Relaxed surfaces of BaSr3Te2Se2 (R3m)

Miller indices refer to the conventional cell with roughly a = 4.7 Å, c = 45.7 Å. A slab's termination, or an adsorbate's site, needn't be the most stable one. Unless it was free, the lattice is the bulk crystal's, which may come from another functional.

A (01-18) slab (4 Ba, 8 Se, 12 Sr and 8 Te atoms), relaxed in r2SCAN with the first 16 atoms held:
32
Lattice="4.6452 0 0 0 18.646 0 0 0 25.8773" pbc="T T F"
Se 2.323 2.401 11.19
Ba 0 4.756 11.207
Sr 0 14.083 11.21
Te 2.323 16.468 11.248
Sr 0 0.202 11.283
Se 2.323 11.887 11.305
Te 2.323 7.309 11.364
Sr 0 9.687 11.397
Se 0 0.087 14.481
Ba 2.323 2.442 14.498
Sr 2.323 11.769 14.501
Te 0 14.153 14.538
Se 0 9.572 14.595
Sr 2.323 16.534 14.574
Te 0 4.995 14.654
Sr 2.323 7.372 14.687
Te 0 0.132 7.867
Ba 2.323 7.098 7.932
Se 0 4.712 7.962
Te 0 9.658 7.957
Sr 2.323 16.369 8.034
Sr 2.323 2.516 8.092
Se 0 14.172 8.091
Sr 2.323 12.003 8.209
Sr 0 9.473 17.69
Se 2.323 16.413 17.727
Ba 0 0.089 17.794
Se 2.323 7.295 17.808
Sr 0 14.235 17.754
Sr 0 5.081 17.868
Te 2.323 11.844 17.918
Te 2.323 2.662 18.044

A (11-20) slab (5 Ba, 10 Se, 15 Sr and 10 Te atoms), relaxed in r2SCAN:
40
Lattice="8.0457 0 0 2.6819 15.2509 0 0 0 25.0904" pbc="T T F"
Te 5.279 2.227 7.669
Te 2.703 9.578 7.797
Ba 2.782 15.214 7.846
Se 5.437 13.296 7.992
Sr 2.572 4.186 8.135
Se 8.02 5.903 8.126
Sr 8.017 11.542 8.139
Sr 5.425 7.602 8.182
Ba 4.069 0.057 10.077
Sr 6.643 4.062 10.13
Sr 4.041 11.574 10.122
Se 9.445 13.369 10.116
Te 1.275 2.094 10.164
Sr 1.355 7.67 10.197
Se 3.993 5.865 10.254
Te 6.714 9.614 10.298
Te 5.337 2.156 12.545
Sr 2.603 4.099 12.545
Se 8.028 5.847 12.545
Sr 5.371 7.572 12.545
Te 2.704 9.655 12.545
Sr 8.064 11.661 12.545
Se 5.413 13.351 12.545
Ba 2.715 15.199 12.545
Se 3.993 5.865 14.837
Te 6.714 9.614 14.793
Te 1.275 2.094 14.927
Sr 1.355 7.67 14.894
Ba 4.069 0.057 15.013
Sr 6.643 4.062 14.961
Sr 4.041 11.574 14.968
Se 9.445 13.369 14.975
Sr 5.425 7.602 16.908
Sr 2.572 4.186 16.955
Se 8.02 5.903 16.964
Sr 8.017 11.542 16.952
Se 5.437 13.296 17.098
Ba 2.782 15.214 17.245
Te 2.703 9.578 17.294
Te 5.279 2.227 17.421

A (0 1 -1 11) slab (8 Ba, 16 Se, 24 Sr and 16 Te atoms), relaxed in r2SCAN with the first 24 atoms held:
64
Lattice="9.2904 0 0 2.3226 21.2171 0 0 0 27.3665" pbc="T T F"
Sr 2.323 2.042 11.743
Sr 6.968 2.042 11.743
Se 4.645 4.23 11.994
Se 9.29 4.23 11.994
Sr 2.323 6.415 12.241
Sr 6.968 6.415 12.241
Te 4.645 8.764 12.648
Te 9.29 8.764 12.648
Sr 2.323 11.111 13.052
Sr 6.968 11.111 13.052
Se 4.645 13.297 13.301
Se 9.29 13.297 13.301
Ba 2.323 15.621 13.683
Ba 6.968 15.621 13.683
Te 4.645 18.119 14.234
Te 9.29 18.119 14.234
Sr 2.323 20.463 14.635
Sr 6.968 20.463 14.635
Se 2.323 1.433 14.885
Se 6.968 1.433 14.885
Sr 4.645 3.618 15.133
Sr 9.29 3.618 15.133
Te 2.323 5.967 15.54
Te 6.968 5.967 15.54
Ba 9.291 0.675 7.936
Te 2.345 2.739 8.397
Te 6.945 2.737 8.399
Sr 4.646 4.921 8.966
Sr 9.29 4.956 8.977
Se 2.327 7.096 9.194
Se 6.963 7.096 9.185
Sr 4.645 9.203 9.469
Sr 9.29 9.208 9.47
Te 2.323 11.617 9.643
Te 6.968 11.613 9.687
Sr 4.636 13.879 10.255
Sr 9.299 13.879 10.255
Se 6.968 16.047 10.462
Se 2.323 16.088 10.466
Ba 4.701 18.375 10.853
Ba 9.235 18.375 10.854
Te 2.323 20.861 11.158
Te 6.968 20.875 11.317
Sr 4.584 8.329 16.024
Sr 9.351 8.33 16.025
Se 2.322 10.598 16.115
Se 6.968 10.551 16.395
Ba 4.597 12.852 16.535
Ba 9.339 12.853 16.535
Te 2.323 15.319 17.268
Te 6.968 15.275 17.266
Sr 4.653 17.716 17.43
Sr 9.283 17.717 17.431
Se 2.319 19.866 17.683
Se 6.972 19.861 17.709
Sr 2.322 0.825 17.918
Sr 6.969 0.843 17.922
Te 4.611 3.082 18.511
Te 9.325 3.082 18.519
Sr 6.968 5.378 18.692
Sr 2.322 5.585 18.762
Se 4.746 7.52 19.033
Se 9.19 7.521 19.033
Ba 6.968 9.486 19.433

A (01-15) slab (6 Ba, 12 Se, 18 Sr and 12 Te atoms), relaxed in r2SCAN with the first 18 atoms held:
48
Lattice="9.2904 0 0 2.3226 16.6597 0 0 0 26.848" pbc="T T F"
Ba 4.645 15.037 11.583
Ba 9.29 15.037 11.583
Se 2.323 12.726 12.031
Se 6.968 12.726 12.031
Sr 4.645 10.588 12.556
Sr 9.29 10.588 12.556
Te 2.323 8.248 12.992
Te 6.968 8.248 12.992
Sr 4.645 5.903 13.426
Sr 9.29 5.903 13.426
Se 2.323 3.768 13.952
Se 6.968 3.768 13.952
Sr 4.645 1.629 14.477
Sr 9.29 1.629 14.477
Te 4.645 15.952 14.914
Te 9.29 15.952 14.914
Ba 2.323 13.418 15.265
Ba 6.968 13.418 15.265
Ba 2.321 16.014 7.855
Se 4.521 14.059 8.478
Se 9.416 14.054 8.47
Sr 2.327 11.993 9.036
Sr 6.966 12.213 8.955
Te 4.684 9.709 9.223
Te 9.252 9.723 9.271
Sr 2.319 7.48 9.862
Sr 6.971 7.46 9.867
Se 9.294 5.321 10.358
Se 4.641 5.355 10.356
Te 9.29 0.947 10.887
Sr 2.366 3.287 10.919
Sr 6.922 3.286 10.919
Te 4.644 0.964 11.158
Se 4.647 11.047 15.607
Se 9.291 11.098 15.952
Sr 2.386 8.946 16.113
Sr 6.906 8.944 16.112
Te 4.645 6.657 16.789
Te 9.292 6.712 16.795
Sr 2.315 4.309 17.004
Sr 6.976 4.313 17.003
Se 4.64 2.259 17.532
Se 9.295 2.251 17.506
Sr 2.325 0.068 18.049
Sr 6.964 0.113 18.039
Te 2.321 14.516 18.677
Te 6.968 14.51 18.664
Ba 9.292 12.349 18.982
